Relaxed crystal structures

La3Ni2B2N3 (I4/mmm), relaxed in PBE:
{"group": "I4/mmm", "cell": {"a": 3.761, "c": 20.06}, "sites": [["La", "2a", 0, 0, 0], ["La", "4e", 0, 0, 0.3699], ["Ni", "4d", 0, 0.5, 0.25], ["B", "4e", 0, 0, 0.199], ["N", "2b", 0, 0, 0.5], ["N", "4e", 0, 0, 0.1269]]}

BaNiBN (P4/nmm), relaxed in PBE:
{"group": "P4/nmm", "origin": 2, "cell": {"a": 3.901, "c": 7.978}, "sites": [["Ni", "2a", 0.75, 0.25, 0], ["B", "2c", 0.25, 0.25, 0.1238], ["N", "2c", 0.25, 0.25, 0.2975], ["Ba", "2c", 0.25, 0.25, 0.6772]]}

Li2NiBN (Cmcm), relaxed in PBE:
{"group": "Cmcm", "cell": {"a": 3.704, "b": 15.348, "c": 3.647}, "sites": [["Ni", "4c", 0, 0.245, 0.25], ["B", "4c", 0, 0.821, 0.25], ["N", "4c", 0, 0.913, 0.25], ["Li", "4c", 0, 0.0456, 0.25], ["Li", "4c", 0, 0.3973, 0.25]]}

Ca5Ni2B3N5 (P4mm), relaxed in PBE:
{"group": "P4mm", "cell": {"a": 3.545, "c": 15.883}, "sites": [["Ni", "2c", 0.5, 0, 0], ["B", "1a", 0, 0, 0.0726], ["N", "1a", 0, 0, 0.159], ["Ca", "1b", 0.5, 0.5, 0.173], ["N", "1b", 0.5, 0.5, 0.3252], ["Ca", "1a", 0, 0, 0.317], ["Ca", "1b", 0.5, 0.5, 0.4649], ["N", "1a", 0, 0, 0.5046], ["B", "1a", 0, 0, 0.5891], ["N", "1a", 0, 0, 0.6752], ["Ca", "1b", 0.5, 0.5, 0.6943], ["N", "1b", 0.5, 0.5, 0.838], ["Ca", "1a", 0, 0, 0.8456], ["B", "1b", 0.5, 0.5, 0.9276]]}

Ca5Ni2B4N6 (P4mm), no spin, relaxed in PBE:
{"group": "P4mm", "cell": {"a": 3.552, "c": 18.408}, "sites": [["Ni", "2c", 0.5, 0, 0], ["B", "1a", 0, 0, 0.0633], ["N", "1a", 0, 0, 0.138], ["Ca", "1b", 0.5, 0.5, 0.1444], ["N", "1b", 0.5, 0.5, 0.2687], ["B", "1b", 0.5, 0.5, 0.3437], ["N", "1b", 0.5, 0.5, 0.4139], ["Ca", "1a", 0, 0, 0.2833], ["Ca", "1b", 0.5, 0.5, 0.5306], ["N", "1a", 0, 0, 0.5775], ["B", "1a", 0, 0, 0.65], ["N", "1a", 0, 0, 0.7246], ["Ca", "1b", 0.5, 0.5, 0.7352], ["N", "1b", 0.5, 0.5, 0.8609], ["Ca", "1a", 0, 0, 0.8648], ["B", "1b", 0.5, 0.5, 0.9376]]}

Ca5Ni2B4N6 (P-4m2), no spin, relaxed in PBE:
{"group": "P-4m2", "cell": {"a": 3.595, "c": 18.113}, "sites": [["Ni", "1a", 0, 0, 0], ["Ni", "1b", 0.5, 0.5, 0], ["B", "2g", 0, 0.5, 0.0633], ["N", "2g", 0, 0.5, 0.14], ["Ca", "2g", 0, 0.5, 0.8598], ["N", "2g", 0, 0.5, 0.7283], ["Ca", "2g", 0, 0.5, 0.274], ["B", "2g", 0, 0.5, 0.6523], ["N", "2g", 0, 0.5, 0.58], ["Ca", "1d", 0, 0, 0.5]]}

Ca5Ni2B4N6 (C2), no spin, relaxed in PBE:
{"group": "C2", "cell": {"a": 5.127, "b": 5.079, "c": 17.675, "beta": 97.92}, "sites": [["Ca", "2a", 0, 0, 0], ["Ca", "4c", 0.0997, 0.8108, 0.2158], ["Ca", "4c", 0.1809, 0.3122, 0.3554], ["Ni", "2b", 0, 0.0621, 0.5], ["Ni", "2b", 0, 0.5622, 0.5], ["B", "4c", 0.0045, 0.3085, 0.1455], ["B", "4c", 0.2192, 0.8122, 0.4348], ["N", "4c", 0.131, 0.3142, 0.2184], ["N", "4c", 0.1744, 0.2925, 0.9161], ["N", "4c", 0.1814, 0.8122, 0.3554]]}

Ca5Ni2B4N6 (C2), relaxed in PBE:
{"group": "C2", "cell": {"a": 5.127, "b": 5.079, "c": 17.669, "beta": 97.89}, "sites": [["Ca", "2a", 0, 0, 0], ["Ca", "4c", 0.1005, 0.812, 0.2158], ["Ca", "4c", 0.1813, 0.3134, 0.3555], ["Ni", "2b", 0, 0.0634, 0.5], ["Ni", "2b", 0, 0.5636, 0.5], ["B", "4c", 0.0054, 0.3095, 0.1455], ["B", "4c", 0.2194, 0.8135, 0.4349], ["N", "4c", 0.1318, 0.3154, 0.2184], ["N", "4c", 0.1736, 0.2934, 0.9161], ["N", "4c", 0.1818, 0.8134, 0.3555]]}
